Relaxed crystal structures

Na5Bi2 (Ibam), relaxed in r2SCAN:
{"group": "Ibam", "cell": {"a": 8.217, "b": 15.345, "c": 6.717}, "sites": [["Na", "4a", 0, 0, 0.25], ["Na", "8g", 0, 0.2372, 0.25], ["Na", "8j", 0.1477, 0.4191, 0], ["Bi", "8j", 0.2402, 0.625, 0]]}

Mg5Pb2 (Ibam), relaxed in r2SCAN:
{"group": "Ibam", "cell": {"a": 7.481, "b": 14.257, "c": 6.351}, "sites": [["Mg", "4a", 0, 0, 0.25], ["Mg", "8g", 0, 0.2265, 0.25], ["Mg", "8j", 0.1817, 0.4034, 0], ["Pb", "8j", 0.2197, 0.6212, 0]]}
